Relaxed structures from a DFT study of interstitial H near the interface of amorphous HfO2 on amorphous InGaZn4O7

They can include metastable forms and reference structures, such as a clean host or a free molecule. Learned potentials proposed many of the starting structures, and made any amorphous part.

A periodic cell (Ga11HHf40In11O157Zn44, charge -1), relaxed in r2SCAN:
264
Lattice="11 0 0 0 11 0 0 0 26.5684" pbc="T T T"
O 4.356 8.616 0.167
O 10.933 7.109 0.59
O 2.93 6.475 0.678
In 1.464 2.51 0.868
O 6.741 8.958 0.941
O 9.691 9.485 0.916
Zn 7.318 7.1 1.146
Zn 0.132 10.777 1.079
O 6.155 5.534 1.336
Zn 5.887 1.784 1.445
O 1.297 4.472 1.491
Zn 2.84 8.359 1.494
O 1.833 9.951 1.527
O 5.151 10.973 1.545
In 7.963 10.492 1.627
O 10.849 1.569 2.044
Zn 4.411 6.01 1.991
Zn 3.306 0.049 2.166
Zn 10.143 7.921 2.216
O 7.787 1.427 2.351
O 2.622 1.854 2.489
Zn 5.52 9.127 2.548
O 5.398 3.23 2.599
O 8.894 4.113 2.697
Zn 6.92 4.358 2.717
Ga 9.29 2.348 2.805
O 8.407 7.24 2.8
O 4.221 7.785 2.901
Zn 1.466 5.164 3.24
O 3.449 5.403 3.626
O 7.038 9.938 3.604
Zn 0.982 1.835 3.73
O 0.112 6.498 3.655
In 3.737 3.205 3.76
O 10.261 9.166 3.92
O 3.994 10.569 4.008
In 9.032 5.711 4.142
Zn 5.789 0.241 4.386
O 9.965 1.865 4.538
O 1.718 3.517 4.455
O 7.084 4.871 4.64
Ga 3.614 7.019 4.646
O 2.193 8.345 4.586
Zn 8.218 8.733 4.553
Ga 0.406 7.944 4.769
Zn 10.167 10.928 4.751
O 5.034 2.051 5.04
O 1.272 0.284 5.091
Ga 2.751 10.024 5.177
Zn 6.382 3.344 5.495
O 8.272 7.186 5.692
O 5.066 7.37 5.721
Zn 1.053 4.697 5.935
O 10.051 4.956 5.867
Zn 9.575 3.065 6.131
Zn 6.529 6.126 6.126
O 8.894 10.329 6.094
O 2.412 6.091 6.257
O 6.026 10.833 6.376
Ga 1.181 1.36 6.638
O 0.091 7.899 6.566
O 7.783 2.399 6.723
Zn 4.693 1.287 6.777
Zn 5.387 8.969 6.768
Ga 7.713 0.478 6.927
O 0.483 3.015 6.931
O 5.341 4.481 6.882
O 3.343 9.479 6.872
O 2.857 1.107 7.349
In 9.466 6.567 7.35
Zn 10.27 9.554 7.394
Zn 3.715 5.29 7.514
Zn 2.016 7.669 7.532
O 0.014 0.371 7.666
O 7.615 5.515 7.97
In 6.564 3.647 8.438
O 6.372 8.337 8.368
Ga 2.694 10.466 8.443
O 5.226 2.001 8.509
O 7.712 0.26 8.733
Zn 0.654 3.87 8.746
O 10.677 5.538 8.734
O 9.425 8.372 8.746
O 1.395 9.156 8.691
O 2.616 4.161 8.886
O 3.491 6.923 8.851
Zn 3.32 2.374 9.238
Ga 0.239 0.91 9.43
Zn 4.673 8.35 9.492
Zn 5.768 0.536 9.637
In 6.756 6.44 9.632
O 4.209 10.241 9.573
O 2.055 0.795 9.776
O 10.697 2.582 9.834
In 7.759 9.334 9.811
O 5.335 4.888 10.025
In 0.014 8.925 10.301
O 10.096 10.847 10.346
Zn 8.3 1.338 10.391
O 7.371 3.108 10.398
In 3.269 5.551 10.469
Ga 10.335 5.912 10.485
O 8.471 6.106 10.872
O 6.071 7.952 10.887
O 4.083 2.071 11.042
O 0.648 7.081 10.996
O 6.94 10.954 11.079
Zn 5.571 3.339 11.376
O 8.988 8.842 11.512
In 3.36 10.955 11.514
Zn 8.444 4.254 11.621
O 10.443 4.522 11.715
O 1.554 9.791 11.691
Zn 10.81 2.595 11.804
O 2.333 4.515 12.047
O 3.708 6.888 12.148
O 9.1 1.57 12.222
Zn 2.07 8.023 12.319
Zn 9.485 10.604 12.261
Zn 2.744 2.593 12.471
Zn 8.316 7.364 12.541
O 4.782 9.72 12.529
Ga 5.188 7.92 12.64
Zn 6.424 10.742 12.941
O 1.002 1.779 13.043
Zn 0.663 5.263 13.079
O 5.187 4.013 13.168
O 3.768 0.918 13.428
O 6.599 7 13.444
O 8.198 4.067 13.545
Zn 3.52 5.081 13.574
Zn 1.113 10.774 13.613
O 6.493 1.605 13.684
Ga 8.223 2.225 13.755
O 1.321 6.943 13.77
O 9.504 6.626 13.899
O 10.27 9.91 13.899
Zn 6.521 5.067 14.027
O 2.39 9.334 14.127
Zn 10.748 8.038 14.299
O 7.211 9.595 14.334
O 2.995 3.188 14.427
Zn 4.112 10.248 14.547
O 0.015 4.171 14.631
Hf 4.813 2.245 14.678
O 4.665 8.21 14.741
O 9.166 1.342 15.016
Hf 1.175 2.539 15.164
Hf 9.366 5.195 15.318
O 3.21 5.811 15.348
Hf 2.606 7.747 15.289
O 1.577 0.52 15.414
Hf 8.808 10.298 15.413
Hf 6.58 7.824 15.566
O 7.315 5.87 15.661
O 4.849 0.679 16.012
O 5.218 3.802 16.023
O 0.702 8.086 16.111
O 8.277 3.728 16.226
O 8.555 8.342 16.17
O 10.92 2.13 16.648
O 7.676 0.383 16.754
O 10.299 10.125 16.778
O 2.11 3.373 16.89
O 5.348 6.564 17.017
O 2.983 8.93 16.977
Hf 1.356 10.322 17.014
Hf 8.946 2.041 17.134
Hf 3.524 4.79 17.057
O 9.857 6.046 17.069
O 5.957 9.088 17.092
Hf 6.682 4.651 17.381
Hf 10.186 8.012 17.482
Hf 5.876 0.07 17.683
Hf 4.45 7.974 18.143
O 1.831 0.738 18.242
O 7.295 2.821 18.316
O 2.965 6.332 18.345
O 10.191 3.668 18.38
Hf 0.84 2.45 18.487
O 4.914 4.302 18.51
O 9.901 1.113 18.708
O 0.523 9.22 18.703
O 7.645 5.883 18.771
O 4.606 9.948 18.947
O 8.813 8.634 18.97
O 5.073 1.565 19.237
O 7.311 0.189 19.257
Hf 9.529 5.228 19.286
O 0.149 6.698 19.286
O 2.213 3.878 19.386
Hf 9.176 10.566 19.659
O 5.548 7.466 19.832
Hf 4.128 3.312 20.08
Hf 1.757 5.732 20.133
Hf 7.114 2.055 20.262
Hf 7.581 7.693 20.286
O 8.523 3.615 20.486
Hf 1.07 8.932 20.542
Hf 4.328 0.04 20.574
O 0.501 2.092 20.582
O 2.636 7.614 20.747
O 2.346 10.447 20.69
H 8.809 1.148 20.942
O 10.789 4.733 20.925
O 5.836 3.428 21.142
O 8.839 6.442 21.062
O 10.723 10.425 21.093
O 3.307 1.762 21.19
O 3.574 5.093 21.25
O 8.242 9.56 21.347
O 6.079 0.599 21.526
Hf 9.915 2.817 21.652
Hf 4.641 7.338 21.686
Hf 1.523 0.919 21.861
O 4.673 9.45 21.859
O 10.902 7.957 22.087
O 6.643 7.976 22.18
O 1.37 5.906 22.372
Hf 10.126 5.935 22.563
O 7.868 2.501 22.721
O 5.739 5.864 22.687
Hf 6.523 10.049 22.72
O 1.68 3.178 22.941
Hf 9.874 9.835 22.93
O 10.753 1.197 22.999
Hf 6.511 4.037 22.998
O 1.451 9.698 23.021
Hf 2.89 4.629 23.158
O 10.263 3.944 23.309
O 3.569 7.332 23.405
O 8.229 5.45 23.528
Hf 1.526 7.677 23.475
O 8.248 10.853 23.603
O 4.582 3.466 23.654
O 2.355 0.956 23.799
O 8.839 8.2 23.794
Hf 7.057 7.072 24.111
O 5.687 0.597 24.295
Hf 0.456 2.487 24.547
O 10.954 6.725 24.536
O 6.031 8.894 24.533
Hf 7.731 1.475 24.697
O 10.697 9.708 24.838
Hf 4.024 1.866 24.883
O 2.439 5.672 24.864
O 7.116 3.535 25.008
Zn 9.069 4.138 24.986
Hf 1.783 10.427 25.013
O 9.494 2.093 25.213
O 5.566 6.113 25.291
O 2.111 8.417 25.293
Hf 3.885 7.167 25.5
O 2.339 2.928 25.575
Hf 9.816 8.082 25.699
O 3.61 0.015 25.804
O 10.93 4.119 25.807
O 8.149 7.002 25.941
O 0.79 0.884 26.082
Hf 5.522 10.179 26.1
Zn 5.854 4.387 26.296
O 7.252 0.382 26.367
O 5.027 2.604 26.427
Hf 1.075 5.646 26.428

A periodic cell (Ga11HHf40In11O157Zn44, charge -1), relaxed in r2SCAN:
264
Lattice="11 0 0 0 11 0 0 0 26.5684" pbc="T T T"
O 4.388 8.583 0.096
O 10.931 7.096 0.552
O 2.952 6.425 0.651
In 1.431 2.534 0.864
O 9.699 9.472 0.889
O 6.731 8.949 0.971
Zn 7.322 7.09 1.139
O 1.894 9.987 1.131
Zn 0.087 10.811 1.08
O 6.156 5.528 1.278
Zn 2.867 8.354 1.442
Zn 5.858 1.783 1.51
O 1.245 4.49 1.478
O 5.156 10.967 1.513
In 7.978 10.451 1.69
O 10.81 1.569 2.023
Zn 4.411 5.957 1.997
Zn 3.292 0.052 2.106
Zn 10.136 7.881 2.206
O 7.753 1.423 2.308
O 2.582 1.83 2.471
O 5.303 3.282 2.537
Zn 5.499 9.117 2.596
O 8.849 4.116 2.655
Zn 6.872 4.352 2.703
Ga 9.246 2.355 2.797
O 8.386 7.242 2.781
O 4.182 7.773 2.843
Zn 1.421 5.172 3.239
O 3.409 5.398 3.606
O 0.068 6.516 3.631
O 7.004 9.941 3.625
Zn 0.936 1.832 3.732
In 3.687 3.199 3.777
O 10.233 9.177 3.893
O 3.951 10.54 3.951
In 8.995 5.702 4.127
Zn 5.737 0.242 4.406
O 1.658 3.522 4.429
O 9.916 1.871 4.519
O 2.151 8.355 4.515
O 7.041 4.873 4.607
Ga 3.554 7.008 4.631
Zn 8.197 8.736 4.568
Zn 10.13 10.936 4.736
Ga 0.37 7.953 4.766
O 5.007 2.049 5.024
O 1.239 0.286 5.084
Ga 2.713 10.017 5.157
Zn 6.361 3.348 5.501
O 8.246 7.179 5.68
O 5.037 7.385 5.656
Zn 1.023 4.682 5.927
O 10.028 4.955 5.854
Zn 9.541 3.062 6.125
Zn 6.491 6.131 6.102
O 8.856 10.331 6.084
O 2.38 6.1 6.218
O 5.97 10.835 6.394
Ga 1.157 1.341 6.647
O 0.08 7.926 6.575
O 7.75 2.395 6.73
Zn 5.341 8.961 6.733
Zn 4.657 1.325 6.786
Ga 7.67 0.48 6.918
O 0.437 2.992 6.939
O 5.333 4.491 6.878
O 3.261 9.453 6.866
In 9.449 6.551 7.33
O 2.831 1.095 7.381
Zn 10.189 9.554 7.372
Zn 3.679 5.27 7.463
Zn 1.984 7.666 7.536
O 0.046 0.309 7.71
O 7.627 5.501 7.967
O 6.336 8.32 8.333
In 6.58 3.63 8.425
O 5.194 2.01 8.54
Ga 2.66 10.444 8.458
O 7.704 0.252 8.738
Zn 0.623 3.862 8.737
O 10.677 5.555 8.745
O 3.462 6.89 8.823
O 9.391 8.374 8.755
O 1.446 9.082 8.845
O 2.588 4.135 8.857
Zn 3.291 2.354 9.234
Zn 4.625 8.336 9.413
Ga 0.233 0.912 9.456
Zn 5.773 0.488 9.56
In 6.72 6.432 9.595
O 4.201 10.235 9.58
O 2.043 0.764 9.822
In 7.699 9.317 9.8
O 10.713 2.583 9.896
O 5.32 4.884 10.044
In 10.914 8.903 10.289
Zn 8.254 1.361 10.409
O 7.346 3.117 10.449
In 3.27 5.491 10.417
O 10.112 10.851 10.403
Ga 10.252 5.888 10.473
O 6.045 7.992 10.849
O 8.405 6.118 10.908
O 3.976 2.142 11.107
O 0.52 7.086 11.104
O 6.905 10.974 11.091
Zn 5.534 3.345 11.365
In 3.375 0.015 11.505
O 8.921 8.843 11.533
Zn 8.386 4.268 11.671
O 10.384 4.546 11.755
Zn 10.77 2.623 11.86
O 1.629 9.838 11.939
O 2.258 4.602 12.068
O 3.704 6.881 12.116
Zn 2.086 7.985 12.096
Zn 9.388 10.612 12.238
O 9.065 1.586 12.276
Zn 2.645 2.667 12.5
Ga 5.17 7.951 12.526
Zn 8.263 7.353 12.565
O 4.708 9.743 12.604
Zn 6.381 10.767 12.933
Zn 0.633 5.502 12.988
O 0.922 1.855 13.234
O 5.15 4.012 13.186
O 3.675 0.953 13.498
Zn 3.513 5.153 13.538
O 6.482 7.014 13.466
O 8.194 4.103 13.629
Zn 1.065 10.883 13.606
O 1.37 7.241 13.738
O 6.492 1.602 13.774
Ga 8.217 2.254 13.808
O 10.238 10.004 13.884
O 9.467 6.697 13.97
Zn 6.478 5.053 14.09
Zn 10.706 8.135 14.286
O 7.165 9.571 14.296
O 2.916 3.261 14.443
O 0.041 4.468 14.592
Zn 4.079 10.321 14.625
Hf 4.764 2.276 14.672
O 4.494 8.325 14.806
O 2.119 9.899 14.971
O 9.271 1.48 15.102
Hf 1.068 2.85 15.213
O 3.13 5.88 15.334
Hf 2.553 7.81 15.349
Hf 9.338 5.238 15.389
Hf 8.752 10.325 15.354
Hf 6.512 7.858 15.518
O 7.305 5.935 15.692
O 4.799 0.743 16.048
O 5.237 3.861 15.972
O 0.971 1.099 16.116
O 8.472 8.366 16.146
O 0.623 7.963 16.155
O 8.198 3.783 16.261
O 7.591 0.425 16.579
O 10.241 10.059 16.66
O 2.217 3.368 16.896
Hf 1.322 10.272 16.942
O 10.642 3.198 17.04
Hf 3.59 4.824 16.997
O 5.292 6.512 17.011
O 5.899 9.077 17.045
Hf 8.858 2.058 17.114
O 9.826 6.003 17.247
O 2.873 8.737 17.206
Hf 6.665 4.663 17.407
Hf 10.075 8.07 17.441
Hf 5.878 0.078 17.669
Hf 1.036 2.172 18.228
O 7.234 2.744 18.238
Hf 4.464 7.942 18.181
O 2.105 0.543 18.28
O 10.161 1.108 18.429
O 2.98 6.186 18.392
O 4.907 4.23 18.494
O 0.303 9.38 18.677
O 7.645 5.836 18.827
O 8.763 8.622 18.955
O 4.707 9.888 18.952
O 7.473 0.189 19.068
O 5.096 1.479 19.218
Hf 9.558 5.319 19.301
O 2.196 3.673 19.425
O 0.295 6.841 19.406
Hf 9.367 10.592 19.595
O 5.617 7.456 19.844
O 8.884 3.525 19.977
Hf 4.182 3.199 20.058
Hf 1.864 5.636 20.12
Hf 7.222 1.964 20.244
Hf 7.62 7.714 20.324
Hf 1.06 8.736 20.4
O 0.69 2.013 20.498
H 1.321 2.772 20.56
Hf 4.348 10.959 20.554
O 2.75 7.55 20.68
O 2.412 10.238 20.665
O 10.936 4.674 20.779
O 8.989 1.095 20.863
O 5.917 3.413 21.049
O 8.968 6.399 20.973
O 10.905 10.339 21.093
O 3.321 1.629 21.224
O 3.589 4.974 21.212
O 8.363 9.511 21.314
O 6.16 0.542 21.433
Hf 9.937 2.762 21.585
Hf 4.677 7.384 21.686
O 4.724 9.451 21.905
Hf 1.619 0.621 21.962
O 10.977 7.987 22.093
O 6.705 7.998 22.182
O 1.422 5.917 22.348
O 7.977 2.735 22.418
O 5.775 5.874 22.598
Hf 10.239 5.915 22.553
Hf 6.594 10.069 22.73
O 10.835 1.169 22.917
O 1.736 3.186 22.916
Hf 6.528 4.07 22.929
Hf 9.886 9.878 22.887
Hf 2.941 4.622 23.146
O 1.663 9.722 23.12
O 10.326 3.953 23.21
O 3.606 7.303 23.403
O 8.3 5.505 23.465
Hf 1.574 7.704 23.489
O 8.291 10.948 23.546
O 4.629 3.445 23.604
O 8.853 8.277 23.79
O 2.313 0.964 23.89
Hf 7.118 7.087 24.11
O 5.773 0.601 24.22
Hf 0.553 2.428 24.498
O 10.955 6.714 24.481
O 6.11 8.908 24.517
Hf 7.725 1.442 24.781
O 2.454 5.641 24.842
O 10.759 9.703 24.787
Hf 4.074 1.873 24.873
O 7.193 3.524 24.892
Zn 9.15 4.104 24.881
O 9.539 2.079 25.073
O 5.611 6.068 25.215
Hf 1.855 10.383 25.196
O 2.104 8.326 25.339
Hf 3.914 7.091 25.495
O 2.436 2.912 25.602
O 0.005 4.077 25.731
Hf 9.845 8.112 25.68
O 3.724 0.013 25.756
O 8.167 7.037 25.924
O 0.787 0.916 26.075
Hf 5.583 10.135 26.114
O 7.361 0.294 26.344
Zn 5.946 4.365 26.257
O 5.207 2.541 26.351
Hf 1.089 5.641 26.409

A periodic cell (Ga11HHf40In11O157Zn44, charge +1), relaxed in HSE06:
264
Lattice="11 0 0 0 11 0 0 0 26.5684" pbc="T T T"
O 4.399 8.608 0.1
O 10.95 7.112 0.537
O 2.946 6.474 0.639
In 1.484 2.509 0.836
O 6.784 8.97 0.895
O 9.724 9.497 0.863
Zn 0.167 10.789 1.043
Zn 7.345 7.101 1.098
O 6.17 5.546 1.315
Zn 5.904 1.789 1.418
Zn 2.861 8.378 1.388
O 1.291 4.469 1.455
O 1.867 9.969 1.489
In 7.995 10.512 1.549
O 5.16 10.976 1.504
Zn 4.413 6.016 1.945
O 10.873 1.584 2.008
Zn 3.323 0.067 2.169
Zn 10.176 7.915 2.174
O 7.823 1.429 2.277
O 2.627 1.872 2.47
Zn 5.552 9.167 2.474
O 5.395 3.227 2.586
O 8.893 4.115 2.683
Zn 6.914 4.364 2.699
Ga 9.308 2.356 2.752
O 8.435 7.234 2.776
O 4.249 7.825 2.824
Zn 1.475 5.168 3.207
O 3.454 5.446 3.614
O 7.058 9.955 3.564
Zn 0.989 1.848 3.716
In 3.736 3.217 3.733
O 0.114 6.493 3.661
O 10.27 9.156 3.918
O 3.986 10.57 4.018
In 9.044 5.69 4.119
Zn 5.784 0.22 4.393
O 1.732 3.531 4.437
Zn 8.21 8.64 4.388
O 9.963 1.871 4.489
Ga 3.678 7.108 4.515
O 7.087 4.872 4.621
O 2.201 8.333 4.609
Zn 10.137 10.931 4.705
Ga 0.408 7.932 4.778
O 5.01 2.075 5.041
O 1.276 0.3 5.105
Ga 2.735 10.028 5.179
Zn 6.354 3.368 5.493
O 8.273 7.182 5.665
O 5.053 7.4 5.683
Zn 1.027 4.652 5.932
O 10.029 4.941 5.859
Zn 9.556 3.044 6.086
Zn 6.518 6.145 6.07
O 8.916 10.445 6.121
O 2.304 6.035 6.38
O 6.018 10.859 6.388
O 0.06 7.923 6.576
Ga 1.182 1.327 6.666
O 7.762 2.425 6.748
Zn 5.36 8.992 6.747
Zn 4.664 1.307 6.771
Ga 7.689 0.518 6.944
O 0.436 2.958 6.946
O 5.361 4.521 6.902
O 3.316 9.524 6.886
In 9.46 6.543 7.312
Zn 10.171 9.556 7.346
O 2.851 1.136 7.424
Zn 3.694 5.274 7.498
Zn 1.946 7.588 7.594
O 0.16 0.245 7.754
O 7.642 5.514 7.999
In 6.585 3.655 8.421
O 6.346 8.336 8.354
O 5.246 2.021 8.512
Ga 2.666 10.437 8.469
Zn 0.641 3.87 8.735
O 9.386 8.383 8.744
O 7.718 0.259 8.756
O 10.661 5.55 8.75
O 2.605 4.124 8.931
O 3.505 6.867 8.895
O 1.497 9.036 8.869
Zn 3.324 2.337 9.217
Zn 4.632 8.344 9.441
Ga 0.273 0.897 9.478
Zn 5.778 0.513 9.576
In 6.739 6.442 9.604
O 4.222 10.245 9.579
In 7.698 9.33 9.789
O 2.073 0.741 9.851
O 10.747 2.567 9.883
O 5.358 4.887 10.044
In 10.912 8.904 10.253
Zn 8.262 1.367 10.434
O 7.369 3.123 10.411
O 10.151 10.845 10.423
In 3.312 5.471 10.466
Ga 10.259 5.889 10.48
O 6.067 7.971 10.846
O 8.414 6.102 10.899
O 4.05 2.11 11.069
O 0.489 7.113 11.091
O 6.923 10.984 11.096
Zn 5.57 3.347 11.367
O 8.904 8.845 11.487
In 3.387 10.996 11.506
Zn 8.41 4.258 11.661
Zn 10.784 2.615 11.841
O 10.412 4.542 11.754
O 1.657 9.8 11.907
O 2.279 4.601 12.109
O 3.711 6.887 12.105
Zn 2.059 7.936 12.113
Zn 9.336 10.605 12.222
O 9.081 1.612 12.302
Zn 2.753 2.67 12.467
Zn 8.262 7.368 12.546
Ga 5.167 7.964 12.522
O 4.714 9.739 12.554
Zn 6.336 10.816 12.939
O 0.999 1.797 13.14
Zn 0.548 5.507 13.075
O 5.142 4.033 13.169
O 3.77 0.963 13.466
O 6.485 7.057 13.463
Zn 1.023 10.806 13.503
O 8.172 4.124 13.595
Zn 3.493 5.16 13.609
O 6.547 1.637 13.795
O 1.361 7.226 13.774
Ga 8.272 2.292 13.871
O 9.535 6.68 13.883
O 10.185 10.028 13.87
Zn 6.464 5.091 14.049
Zn 10.688 8.167 14.326
O 7.14 9.627 14.287
O 2.964 3.221 14.438
Hf 4.832 2.295 14.698
O 10.966 4.331 14.673
Zn 4.042 10.359 14.665
O 4.453 8.364 14.777
O 2.065 9.981 14.967
Hf 1.137 2.774 15.066
O 9.306 1.542 15.187
Hf 9.273 5.29 15.362
O 3.111 5.887 15.404
Hf 2.555 7.819 15.392
Hf 8.702 10.39 15.359
Hf 6.487 7.899 15.531
O 7.279 5.949 15.649
O 5.173 3.868 16.001
O 4.754 0.78 16.07
O 8.451 8.394 16.099
O 0.618 8.088 16.151
O 0.873 1.259 16.292
O 8.227 3.789 16.267
O 7.511 0.519 16.544
O 10.19 10.075 16.629
O 1.907 3.535 16.824
Hf 1.211 10.292 16.878
O 5.328 6.591 17.005
O 5.877 9.143 17.026
Hf 3.472 4.799 17.11
O 9.836 6.077 17.13
O 2.872 8.822 17.183
Hf 8.732 2.074 17.262
Hf 6.632 4.736 17.404
Hf 10.043 8.082 17.455
Hf 5.846 0.123 17.696
O 10.292 3.546 18.065
Hf 4.464 7.983 18.186
O 2.087 0.569 18.299
O 10.15 1.063 18.35
Hf 0.922 2.35 18.351
O 7.273 2.918 18.363
O 2.992 6.294 18.368
O 4.907 4.285 18.494
O 0.319 9.409 18.635
O 7.699 5.869 18.758
O 8.737 8.695 18.921
O 7.516 0.361 19.007
O 4.731 9.92 18.981
H 2.208 0.08 19.156
O 5.103 1.508 19.226
O 2.316 3.792 19.237
Hf 9.57 5.133 19.212
O 0.308 6.883 19.371
Hf 9.353 10.638 19.6
O 5.618 7.455 19.828
Hf 4.18 3.235 20.077
Hf 1.851 5.658 20.113
Hf 7.654 7.685 20.292
O 0.692 1.966 20.419
Hf 7.23 2.028 20.381
O 8.693 3.65 20.394
Hf 1.033 8.721 20.38
O 2.392 10.33 20.489
Hf 4.41 10.981 20.605
O 10.977 4.675 20.708
O 2.721 7.579 20.691
O 9.01 1.149 20.882
O 8.995 6.409 20.933
O 10.884 10.328 21.049
O 5.886 3.45 21.1
O 3.364 1.65 21.197
O 3.561 4.991 21.206
O 8.352 9.52 21.287
O 6.199 0.504 21.434
Hf 10.134 2.745 21.499
Hf 4.688 7.381 21.68
Hf 1.595 0.718 21.837
O 4.714 9.448 21.914
O 6.713 7.981 22.15
O 10.949 7.983 22.068
O 1.388 5.921 22.325
Hf 10.204 5.892 22.493
O 5.742 5.897 22.64
O 7.741 2.504 22.661
Hf 6.614 10.02 22.732
Hf 9.883 9.858 22.84
O 10.859 1.169 22.903
O 1.7 3.223 22.911
Hf 6.511 4.073 22.987
O 1.665 9.725 22.97
Hf 2.918 4.651 23.144
O 10.283 3.931 23.158
O 8.273 5.486 23.441
O 3.569 7.275 23.366
Hf 1.545 7.71 23.446
O 4.598 3.481 23.628
O 8.291 10.879 23.563
O 2.367 0.991 23.776
O 8.835 8.269 23.777
Hf 7.111 7.075 24.1
O 5.722 0.583 24.229
Hf 0.525 2.459 24.48
O 10.954 6.723 24.462
O 6.074 8.888 24.496
Hf 7.739 1.51 24.629
O 10.8 9.662 24.71
Hf 4.06 1.876 24.855
Zn 9.131 4.13 24.88
O 2.448 5.669 24.85
O 7.178 3.577 24.97
Hf 1.849 10.43 24.983
O 9.537 2.093 25.068
O 5.6 6.11 25.247
O 2.148 8.409 25.264
Hf 3.906 7.145 25.459
O 2.385 2.912 25.566
Hf 9.855 8.101 25.636
O 10.977 4.109 25.707
O 3.662 0.023 25.753
O 8.197 7.002 25.902
O 0.82 0.879 26.031
Hf 5.562 10.182 26.054
O 7.279 0.391 26.3
Zn 5.91 4.398 26.268
O 5.102 2.603 26.371
Hf 1.083 5.633 26.393
